Relaxed structures from a DFT study of these cases:
- a Si dangling bond (backed by three O) with added F near the interface of SiO2 on Si(001)
- a Si dangling bond (backed by three O) near the interface of SiO2 on Si(001)

They can include metastable forms and reference structures, such as a clean host or a free molecule. Learned potentials proposed many of the starting structures, and made any amorphous part.

A periodic cell (FH6O86Si166, charge -1), relaxed in r2SCAN:
259
Lattice="12.1738 0 0 0 12.1738 0 -0.3008 0.1299 29.8115" pbc="T T T"
O 5.957 6.08 0.096
Si 9.35 11.264 0.097
O 3.808 1.404 0.205
Si 2.449 8.963 0.376
Si 2.256 0.936 0.52
O 10.41 10.105 0.469
Si 4.465 5.562 0.626
Si 11.713 7.688 0.626
Si 7.106 10.578 0.62
Si 5.285 1.944 0.686
Si 11.899 3.924 0.721
Si 7.446 6.628 0.66
Si 9.55 3.299 0.884
O 9.865 0.318 1.004
Si 2.317 10.994 1.664
Si 3.506 7.357 1.808
Si 6.108 0.097 1.912
Si 1.108 2.446 1.934
Si 7.193 8.6 1.923
Si 10.897 9.447 1.915
Si 8.402 4.98 2.027
Si 12.091 5.881 1.978
Si 4.81 3.752 2.064
Si 9.652 1.409 2.209
Si 4.165 11.575 3.135
Si 5.313 8.023 3.231
Si 0.508 10.431 3.153
Si 2.907 3.153 3.307
Si 1.756 6.657 3.25
Si 9.029 9.107 3.323
Si 7.795 0.704 3.427
Si 11.574 1.796 3.439
Si 6.632 4.299 3.404
Si 10.236 5.568 3.381
Si 1.115 8.564 4.537
Si 3.535 1.233 4.556
Si 5.981 6.194 4.637
Si 4.741 9.819 4.621
Si 10.866 3.692 4.688
Si 2.354 4.932 4.715
Si 8.431 10.976 4.664
Si 12.116 12.124 4.715
Si 7.193 2.496 4.783
Si 9.641 7.358 4.754
Si 1.769 0.623 6.014
Si 5.32 1.849 6.017
Si 0.51 4.321 6.042
Si 4.19 5.544 6.036
Si 11.511 7.986 6.015
Si 2.919 9.172 5.968
Si 6.583 10.383 6.008
Si 10.251 11.571 6.042
Si 9.053 3.086 6.075
Si 7.789 6.752 6.055
Si 5.973 0.035 7.378
Si 9.657 1.243 7.396
Si 1.132 2.47 7.366
Si 4.764 3.691 7.38
Si 8.416 4.918 7.41
Si 12.089 6.15 7.389
Si 3.555 7.37 7.377
Si 7.192 8.575 7.408
Si 10.867 9.771 7.416
Si 2.346 10.981 7.38
Si 7.809 0.654 8.734
Si 11.482 1.871 8.742
Si 2.944 3.093 8.741
Si 10.257 5.537 8.748
Si 1.741 6.741 8.749
Si 6.587 4.288 8.758
Si 5.376 7.955 8.769
Si 9.03 9.16 8.772
Si 0.518 10.408 8.758
Si 4.16 11.588 8.751
Si -0.089 0.068 10.119
Si 3.55 1.262 10.096
Si 7.219 2.474 10.116
Si 10.884 3.707 10.106
Si 2.36 4.914 10.116
Si 5.974 6.108 10.135
Si 9.623 7.319 10.136
Si 1.111 8.563 10.096
Si 4.773 9.781 10.123
Si 8.421 11.013 10.103
Si 1.732 0.674 11.486
Si 5.379 1.862 11.455
Si 9.049 3.119 11.469
Si 0.553 4.291 11.476
Si 4.158 5.508 11.528
Si 7.801 6.694 11.514
Si 11.464 7.94 11.46
Si 2.936 9.15 11.451
Si 6.598 10.414 11.471
Si 10.243 11.644 11.461
Si 5.985 0.068 12.842
Si 9.662 1.316 12.831
Si -0.05 6.116 12.815
Si 7.175 8.564 12.798
Si 10.815 9.781 12.77
Si 2.322 10.976 12.777
Si 1.174 2.497 12.897
Si 4.796 3.653 12.864
Si 8.431 4.878 12.926
Si 3.52 7.36 12.866
Si 8.977 9.217 14.132
Si 0.483 10.337 14.09
Si 4.129 11.57 14.146
Si 7.815 0.773 14.182
Si 11.481 1.923 14.218
Si 10.34 5.531 14.196
Si 5.362 7.995 14.18
Si 3.036 3.019 14.298
Si 6.572 4.235 14.298
Si 1.72 6.702 14.259
Si -0.113 12.169 15.415
Si 5.965 6.176 15.502
Si 9.707 7.421 15.452
Si 8.348 11.083 15.45
Si 3.591 1.117 15.648
Si 10.914 3.735 15.649
Si 2.488 4.895 15.614
Si 1.037 8.558 15.559
Si 4.763 9.801 15.566
Si 7.131 2.405 15.788
Si 7.928 6.618 16.674
Si 10.269 11.453 16.724
Si 1.761 0.124 16.807
Si 2.813 9.363 16.827
Si 6.419 10.959 16.803
Si 8.887 3.582 16.912
Si 11.247 8.474 16.907
Si 0.669 4.342 16.959
Si 4.289 5.582 17.019
Si 5.513 1.071 17.066
O 8.302 5.098 17.155
O 10.724 9.972 17.257
O 2.292 10.834 17.3
O 0.404 5.808 17.617
H 4.782 4.346 17.699
H 10.029 0.17 17.89
O 7.831 7.653 17.928
O 3.029 8.411 18.147
O 1.216 0.795 18.18
O 0.993 3.369 18.226
O 6.881 10.178 18.18
O 9.267 3.15 18.444
O 11.358 7.868 18.417
Si 4.107 7.299 18.662
Si 6.989 8.697 18.832
Si 11.763 6.384 18.893
O 5.5 8.09 18.929
Si 1.555 2.097 19.064
O 10.428 5.502 19.077
O 3.157 2.217 19.235
Si 4.547 1.316 19.296
Si 9.68 4.184 19.637
O 4.304 12.029 19.863
O 3.715 6.642 20.093
H 2.268 10.985 20.098
O 5.569 2.212 20.203
O 0.531 6.411 20.183
O 7.773 8.826 20.23
O 8.386 4.676 20.437
O 0.741 1.962 20.456
O 10.732 3.418 20.554
O 6.044 5.731 20.818
O 10.536 0.86 21.13
O 7.957 1.495 21.05
Si 3.278 11.227 21.14
O 8.628 11.161 21.135
Si 11.5 2.171 21.202
Si 4.659 6.367 21.392
Si 6.508 2.055 21.507
Si 7.248 4.943 21.535
O 4.513 10.197 21.549
Si 9.045 0.455 21.637
Si 8.138 9.679 21.56
Si 0.665 6.916 21.717
O 1.939 7.83 22.008
O 3.291 0.412 22.103
O 6.733 3.532 22.141
O 11.441 7.644 22.071
H 1.94 8.813 22.066
O 5.046 7.705 22.191
F 2.215 10.407 22.241
O 3.977 5.246 22.338
O 9.348 9.055 22.404
O 6.851 9.664 22.513
O 5.83 1.093 22.626
O 0.786 5.566 22.616
Si 5.28 9.261 22.575
O 11.74 2.595 22.746
O 7.78 5.857 22.769
Si 4.274 1.122 23.131
O 3.865 2.688 23.169
O 9.979 4.579 23.202
Si 10.47 8.241 23.192
O 8.968 0.565 23.256
Si 3.867 4.227 23.585
Si 8.971 5.673 23.843
Si 10.982 3.494 23.858
O 9.763 7.06 24.063
Si 1.068 5.265 24.171
O 11.313 9.16 24.234
O 4.931 9.427 24.172
O 2.468 4.508 24.345
O 11.22 0.224 24.481
O 4.187 0.428 24.614
Si 9.783 0.948 24.584
O -0.091 4.277 24.745
O 5.046 4.5 24.678
O 10.051 2.531 24.763
O 1.628 12.002 24.939
O 1.07 6.648 25.001
O 4.786 7.044 25.131
O 8.416 5.146 25.263
Si 5.398 8.512 25.42
O 7.028 8.496 25.591
Si 0.168 12.16 25.603
Si 3.039 12.268 25.695
Si 4.945 5.612 25.848
Si 11.161 9.381 25.835
O 8.982 0.466 25.882
O 9.561 9.429 26.076
O 11.894 10.757 26.323
Si 1.084 7.363 26.445
O 2.23 8.506 26.467
O 0.273 1.324 26.563
O 11.837 8.132 26.642
Si 8.044 9.261 26.596
O 2.88 1.385 26.684
Si 7.753 5.074 26.724
O 6.285 5.74 26.737
O 3.258 11.002 26.681
O 3.693 5.243 26.787
O 7.424 10.743 26.827
O 4.785 8.979 26.856
O 7.465 3.544 27.159
Si 3.285 9.48 27.209
Si 8.234 12.096 27.178
Si 1.541 1.923 27.424
O 1.743 3.543 27.605
O 1.371 6.197 27.56
O 7.23 1.03 27.781
Si 2.467 5.002 27.794
O 8.725 5.859 27.768
O 8.154 8.463 28.001
O 9.301 11.743 28.345
Si 7.269 2.526 28.389
Si 8.721 7.151 28.776
O 2.982 9.392 28.807
O 1.269 1.211 28.863
H -0.174 4.296 29.125
O 5.878 2.648 29.233
H 6.011 10.489 29.193
O 8.543 2.805 29.341
O 3.125 5.162 29.276
O 10.246 7.428 29.323
O 0.649 8.467 29.807

A periodic cell (FH6O86Si166, net moment 1 μB), relaxed in r2SCAN:
259
Lattice="12.1738 0 0 0 12.1738 0 -0.3008 0.1299 29.8115" pbc="T T T"
O 0.956 8.326 0.006
O 5.971 6.062 0.122
Si 9.374 11.258 0.104
O 3.812 1.394 0.248
Si 2.458 8.947 0.362
Si 2.258 0.931 0.521
O 10.416 10.078 0.478
Si 4.478 5.542 0.623
Si 11.711 7.676 0.608
Si 7.125 10.574 0.613
Si 5.288 1.937 0.715
Si 11.901 3.91 0.72
Si 7.462 6.614 0.67
Si 9.553 3.279 0.901
O 9.9 0.276 1.06
Si 2.325 10.981 1.675
Si 3.515 7.342 1.813
Si 6.12 0.079 1.924
Si 1.105 2.439 1.949
Si 7.199 8.596 1.925
Si 10.9 9.43 1.921
Si 8.41 4.965 2.042
Si 12.095 5.871 1.98
Si 4.809 3.746 2.095
Si 9.664 1.391 2.231
Si 4.175 11.563 3.137
Si 1.76 6.647 3.246
Si 5.322 8.013 3.229
Si 0.516 10.415 3.152
Si 2.907 3.141 3.319
Si 9.033 9.094 3.327
Si 7.801 0.691 3.439
Si 6.641 4.289 3.419
Si 10.245 5.557 3.387
Si 11.581 1.791 3.458
Si 1.126 8.555 4.545
Si 3.546 1.22 4.566
Si 5.987 6.187 4.646
Si 4.751 9.807 4.627
Si 10.876 3.686 4.704
Si 2.353 4.924 4.724
Si 8.443 10.964 4.674
Si -0.045 12.11 4.721
Si 7.203 2.483 4.796
Si 9.649 7.349 4.761
Si 1.779 0.611 6.019
Si 5.328 1.841 6.025
Si 4.195 5.534 6.037
Si 11.52 7.978 6.018
Si 2.93 9.164 5.972
Si 6.593 10.373 6.009
Si 10.262 11.563 6.046
Si 9.061 3.079 6.083
Si 0.517 4.316 6.055
Si 7.798 6.743 6.06
Si 9.67 1.235 7.402
Si 1.142 2.459 7.371
Si 4.771 3.683 7.386
Si 8.425 4.911 7.416
Si 12.097 6.147 7.398
Si 3.565 7.361 7.38
Si 7.203 8.567 7.413
Si 10.88 9.764 7.421
Si 2.36 10.972 7.387
Si 5.986 12.201 7.382
Si 7.821 0.646 8.736
Si 11.492 1.867 8.746
Si 2.954 3.085 8.744
Si 1.753 6.735 8.75
Si 6.597 4.281 8.759
Si 10.266 5.53 8.751
Si 5.387 7.946 8.768
Si 9.042 9.155 8.772
Si 0.53 10.403 8.76
Si 4.173 11.583 8.753
Si -0.074 0.063 10.12
Si 3.564 1.256 10.099
Si 7.231 2.468 10.117
Si 10.896 3.703 10.109
Si 2.37 4.907 10.115
Si 5.984 6.102 10.134
Si 9.633 7.314 10.135
Si 1.125 8.558 10.093
Si 4.788 9.775 10.12
Si 8.436 11.007 10.104
Si 2.949 9.146 11.446
Si 1.745 0.673 11.485
Si 5.393 1.859 11.453
Si 9.061 3.115 11.467
Si 0.566 4.288 11.475
Si 4.171 5.501 11.523
Si 7.813 6.69 11.51
Si 11.478 7.935 11.455
Si 6.611 10.408 11.468
Si 10.257 11.639 11.459
Si 5.999 0.063 12.835
Si 9.68 1.312 12.823
Si -0.033 6.116 12.81
Si 7.189 8.56 12.792
Si 10.832 9.774 12.763
Si 2.336 10.972 12.767
Si 1.189 2.497 12.895
Si 4.812 3.65 12.861
Si 8.442 4.878 12.919
Si 3.536 7.355 12.854
Si 8.994 9.21 14.127
Si 0.499 10.332 14.086
Si 4.139 11.565 14.135
Si 7.831 0.768 14.168
Si 11.495 1.922 14.211
Si 10.354 5.53 14.187
Si 5.376 7.989 14.176
Si 3.053 3.022 14.294
Si 6.586 4.241 14.295
Si 1.742 6.704 14.255
Si 9.728 7.418 15.445
Si 8.372 11.081 15.435
Si -0.102 12.164 15.404
Si 5.986 6.182 15.506
Si 3.595 1.111 15.633
Si 10.924 3.737 15.632
Si 2.517 4.905 15.609
Si 1.061 8.556 15.556
Si 4.778 9.797 15.551
Si 7.159 2.407 15.767
Si 7.953 6.621 16.685
Si 10.283 11.461 16.724
Si 1.767 0.111 16.799
Si 2.84 9.36 16.836
Si 6.444 10.949 16.78
Si 8.904 3.578 16.909
Si 0.68 4.352 16.924
Si 11.266 8.483 16.902
Si 5.542 1.062 17.008
Si 4.317 5.589 17.036
O 8.289 5.085 17.134
O 10.743 9.979 17.245
O 2.321 10.83 17.317
O 0.422 5.817 17.585
H 4.808 4.351 17.713
H 10.04 0.178 17.887
O 7.868 7.662 17.932
O 1.212 0.774 18.171
O 1.006 3.359 18.168
O 3.085 8.429 18.172
O 6.893 10.188 18.167
O 9.282 3.136 18.432
O 11.389 7.878 18.406
Si 4.168 7.316 18.683
Si 7.049 8.72 18.847
Si 11.745 6.371 18.85
Si 1.553 2.099 19.024
O 10.39 5.513 18.954
O 5.558 8.102 18.965
O 3.167 2.192 19.146
Si 4.574 1.353 19.197
Si 9.721 4.19 19.606
O 4.299 12.023 19.778
O 3.756 6.714 20.149
O 5.526 2.189 20.192
O 0.465 6.334 20.169
O 7.846 8.898 20.222
O 0.802 1.987 20.436
O 8.44 4.673 20.426
O 10.847 3.499 20.487
H 2.142 10.969 20.585
O 7.895 1.353 20.811
O 6.1 5.699 20.822
O 10.558 0.933 20.948
Si 3.464 11.38 21.049
H 2.451 7.922 21.145
Si 11.539 2.212 21.166
O 8.818 11.149 21.266
Si 6.551 1.986 21.439
Si 4.743 6.349 21.417
Si 7.309 4.891 21.54
Si 9.097 0.538 21.565
Si 8.164 9.718 21.601
Si 0.571 6.897 21.686
O 4.24 10.103 21.671
O 1.757 7.988 21.808
O 6.8 3.452 22.074
O 11.354 7.603 22.067
O 3.342 0.354 22.183
O 5.102 7.708 22.198
O 4.02 5.247 22.342
O 6.744 9.843 22.351
O 9.179 8.884 22.506
O 5.867 1.03 22.569
O 0.804 5.604 22.624
Si 5.263 9.269 22.599
O 11.79 2.589 22.702
O 7.802 5.774 22.799
O 9.015 1.074 23.067
O 3.947 2.677 23.145
Si 4.358 1.121 23.179
O 9.966 4.44 23.236
Si 10.401 8.16 23.24
Si 3.89 4.214 23.586
Si 10.982 3.344 23.904
Si 8.995 5.55 23.88
O 9.794 6.932 24.116
Si 1.06 5.219 24.167
O 11.28 9.085 24.237
O 4.981 9.421 24.196
O 2.469 4.452 24.295
F 9.21 11.268 24.336
O 11.313 0.244 24.39
Si 9.715 0.705 24.533
O 4.257 0.439 24.653
O -0.085 4.231 24.725
O 5.059 4.495 24.681
O 10.168 2.358 24.822
O 1.701 11.996 24.925
O 1.126 6.591 25.017
O 4.847 7.041 25.134
O 8.4 5.057 25.293
Si 5.465 8.503 25.447
Si 0.199 12.166 25.534
O 7.088 8.505 25.593
Si 3.085 12.26 25.72
Si 11.197 9.366 25.835
Si 4.97 5.605 25.855
O 8.96 0.729 26.018
O 9.638 9.303 26.225
O -0.241 10.755 26.266
Si 1.143 7.339 26.442
O 0.332 1.296 26.545
O 2.322 8.454 26.451
O -0.244 8.142 26.643
Si 8.092 9.266 26.625
O 2.931 1.365 26.723
O 3.308 10.977 26.684
Si 7.754 5.021 26.754
O 3.697 5.245 26.768
O 6.293 5.71 26.766
O 7.5 10.756 26.831
O 4.848 8.968 26.881
O 7.442 3.505 27.21
Si 3.336 9.455 27.206
Si 8.26 12.141 27.199
Si 1.565 1.905 27.416
O 1.769 3.527 27.605
O 1.401 6.192 27.588
Si 2.486 4.986 27.789
O 8.723 5.832 27.788
O 7.186 0.963 27.916
O 8.089 8.448 28.04
Si 7.258 2.486 28.432
O 9.331 11.758 28.373
Si 8.712 7.141 28.77
O 2.998 9.372 28.804
O 1.28 1.216 28.872
H -0.157 4.272 29.127
H 6.017 10.484 29.197
O 5.874 2.669 29.287
O 3.159 5.13 29.273
O 10.244 7.422 29.316
O 8.539 2.775 29.381

A periodic cell (FH6O86Si166, net moment 1 μB), relaxed in r2SCAN:
259
Lattice="12.1738 0 0 0 12.1738 0 -0.3008 0.1299 29.8115" pbc="T T T"
O 0.964 8.333 0.014
O 5.969 6.081 0.113
Si 9.372 11.261 0.094
O 3.826 1.393 0.244
Si 2.462 8.954 0.399
Si 2.274 0.933 0.548
O 10.423 10.096 0.48
Si 4.477 5.563 0.627
Si 11.72 7.682 0.622
Si 7.126 10.578 0.617
Si 5.307 1.937 0.703
Si 11.911 3.917 0.73
Si 7.462 6.63 0.661
Si 9.56 3.292 0.893
O 9.888 0.307 1.017
Si 2.33 10.987 1.694
Si 3.519 7.348 1.833
Si 6.127 0.085 1.926
Si 7.205 8.602 1.928
Si 10.906 9.44 1.923
Si 1.118 2.446 1.957
Si 8.415 4.978 2.032
Si 12.102 5.877 1.987
Si 4.822 3.752 2.075
Si 9.667 1.399 2.216
Si 4.185 11.567 3.147
Si 5.33 8.019 3.24
Si 0.518 10.42 3.165
Si 2.924 3.149 3.318
Si 1.765 6.648 3.26
Si 9.04 9.099 3.329
Si 7.812 0.693 3.437
Si 6.647 4.296 3.41
Si 10.248 5.561 3.387
Si 11.584 1.79 3.452
Si 3.554 1.227 4.567
Si 5.995 6.188 4.647
Si 1.128 8.556 4.552
Si 4.758 9.812 4.634
Si 10.878 3.686 4.7
Si 2.364 4.924 4.729
Si 8.448 10.967 4.676
Si -0.045 12.116 4.726
Si 7.21 2.489 4.788
Si 9.653 7.351 4.763
Si 1.784 0.615 6.019
Si 5.337 1.844 6.023
Si 4.205 5.536 6.042
Si 11.523 7.977 6.023
Si 2.935 9.164 5.976
Si 6.599 10.376 6.016
Si 9.066 3.08 6.083
Si 0.522 4.313 6.053
Si 7.804 6.743 6.064
Si 10.265 11.564 6.051
Si 9.671 1.236 7.403
Si 1.145 2.459 7.372
Si 4.78 3.684 7.388
Si 8.431 4.91 7.42
Si -0.073 6.143 7.399
Si 3.57 7.361 7.384
Si 7.206 8.567 7.416
Si 10.881 9.763 7.423
Si 2.362 10.973 7.386
Si 5.99 12.204 7.383
Si 7.823 0.646 8.739
Si 11.495 1.864 8.747
Si 2.96 3.083 8.742
Si 6.605 4.277 8.764
Si 10.272 5.528 8.757
Si 1.757 6.732 8.752
Si 5.391 7.944 8.775
Si 9.042 9.153 8.778
Si 0.531 10.402 8.76
Si 4.175 11.583 8.751
Si -0.074 0.059 10.12
Si 3.566 1.253 10.098
Si 7.235 2.464 10.123
Si 10.899 3.696 10.113
Si 2.375 4.902 10.115
Si 5.99 6.097 10.139
Si 9.635 7.314 10.14
Si 1.126 8.556 10.094
Si 4.788 9.776 10.121
Si 8.435 11.006 10.107
Si 2.947 9.149 11.447
Si 1.745 0.669 11.482
Si 5.394 1.849 11.454
Si 9.068 3.105 11.476
Si 0.572 4.279 11.476
Si 4.178 5.491 11.526
Si 7.818 6.682 11.52
Si 11.479 7.938 11.461
Si 6.609 10.406 11.473
Si 10.256 11.638 11.461
Si 5.996 0.057 12.843
Si 9.682 1.302 12.837
Si -0.035 6.109 12.802
Si 3.538 7.353 12.842
Si 7.187 8.555 12.793
Si 10.833 9.78 12.769
Si 2.335 10.976 12.773
Si 1.19 2.486 12.898
Si 4.813 3.635 12.864
Si 8.448 4.864 12.928
Si 8.993 9.205 14.131
Si 0.493 10.355 14.1
Si 4.134 11.561 14.149
Si 7.828 0.754 14.176
Si 11.502 1.913 14.222
Si 10.367 5.511 14.198
Si 1.74 6.704 14.238
Si 5.371 7.982 14.177
Si 3.054 3.005 14.298
Si 6.593 4.212 14.3
Si 9.726 7.404 15.434
Si 8.362 11.067 15.444
Si -0.095 12.179 15.45
Si 5.972 6.157 15.485
Si 1.05 8.557 15.528
Si 2.505 4.902 15.581
Si 4.765 9.784 15.558
Si 3.602 1.102 15.66
Si 10.939 3.718 15.652
Si 7.166 2.382 15.788
Si 7.942 6.588 16.658
Si 10.266 11.469 16.738
Si 2.813 9.343 16.837
Si 6.434 10.927 16.798
Si 1.782 0.117 16.856
Si 8.917 3.555 16.928
Si 0.707 4.336 16.938
Si 11.26 8.488 16.885
Si 5.549 1.043 17.042
Si 4.299 5.553 17.009
O 8.276 5.056 17.105
O 10.736 9.979 17.226
O 2.305 10.811 17.331
O 0.401 5.785 17.605
H 4.78 4.307 17.677
H 10.014 0.167 17.913
O 7.831 7.627 17.895
O 1.147 3.353 18.15
O 3.022 8.378 18.151
O 6.867 10.138 18.171
O 1.307 0.781 18.255
O 11.412 7.895 18.384
O 9.304 3.159 18.459
Si 4.106 7.26 18.655
Si 11.714 6.382 18.844
Si 6.991 8.653 18.822
O 10.321 5.586 18.934
O 5.494 8.051 18.9
Si 1.649 2.126 19.085
Si 4.651 1.305 19.273
O 3.264 2.194 19.265
Si 9.721 4.238 19.619
O 4.297 11.967 19.791
O 3.702 6.656 20.119
O 5.701 2.024 20.246
O 0.424 6.356 20.169
O 7.743 8.74 20.223
O 0.85 2.102 20.475
O 10.936 3.658 20.468
O 8.433 4.678 20.452
H 2.09 11.038 20.622
O 6.058 5.664 20.794
O 10.546 1.102 20.867
O 8.426 11.161 21.034
O 8.125 1.379 21.096
Si 11.54 2.309 21.133
Si 3.446 11.354 21.064
H 2.407 8.038 21.158
Si 4.686 6.282 21.386
Si 6.712 1.915 21.543
Si 7.27 4.877 21.538
Si 8.034 9.697 21.516
O 4.142 10.011 21.643
Si 9.337 0.249 21.677
Si 0.524 6.967 21.663
O 1.672 8.095 21.774
O 11.285 7.632 22.042
O 6.785 3.451 22.108
O 3.421 0.304 22.226
O 4.979 7.626 22.217
F 10.493 11.327 22.169
O 3.986 5.156 22.298
O 6.649 9.722 22.352
O 9.119 8.998 22.473
O 0.819 5.697 22.62
Si 5.162 9.192 22.588
O 5.934 1.033 22.691
O 11.726 2.667 22.708
O 7.729 5.819 22.779
Si 4.41 1.093 23.228
O 3.921 2.629 23.209
O 9.951 4.595 23.201
Si 10.341 8.262 23.183
O 9.003 0.72 23.261
Si 3.877 4.179 23.584
Si 10.983 3.532 23.853
Si 8.931 5.668 23.85
O 9.698 7.063 24.09
Si 1.094 5.308 24.154
O 11.254 9.148 24.197
O 4.889 9.39 24.188
O 2.456 4.471 24.286
O 11.271 0.287 24.512
Si 9.824 1.001 24.586
O 4.269 0.42 24.71
O -0.093 4.36 24.715
O 5.042 4.499 24.677
O 10.125 2.58 24.827
O 1.189 6.667 25.015
O 1.69 12.015 24.974
O 4.787 7.036 25.158
O 8.379 5.131 25.269
Si 5.399 8.502 25.445
O 7.028 8.511 25.591
Si 0.204 12.165 25.611
Si 11.166 9.378 25.798
Si 3.083 12.284 25.763
O 9.026 0.501 25.898
Si 4.938 5.596 25.859
O 9.575 9.429 26.097
O -0.243 10.736 26.285
Si 1.109 7.377 26.456
O 2.241 8.533 26.519
O 0.313 1.306 26.604
O 11.848 8.123 26.601
Si 8.056 9.271 26.595
O 2.917 1.408 26.74
Si 7.742 5.062 26.734
O 3.671 5.223 26.776
O 6.266 5.716 26.767
O 7.448 10.757 26.824
O 3.284 11.023 26.759
O 4.801 8.983 26.881
O 7.468 3.534 27.178
Si 8.271 12.107 27.169
Si 3.308 9.491 27.252
Si 1.559 1.927 27.459
O 1.734 3.549 27.643
O 1.372 6.213 27.584
O 7.253 1.015 27.805
Si 2.459 5.009 27.804
O 8.718 5.854 27.774
O 8.15 8.463 28.001
O 9.328 11.738 28.35
Si 7.285 2.511 28.4
Si 8.726 7.153 28.767
O 1.285 1.217 28.902
O 3.021 9.385 28.855
H -0.157 4.285 29.137
H 6.021 10.488 29.198
O 5.896 2.635 29.254
O 3.139 5.174 29.28
O 10.254 7.425 29.323
O 8.557 2.799 29.356
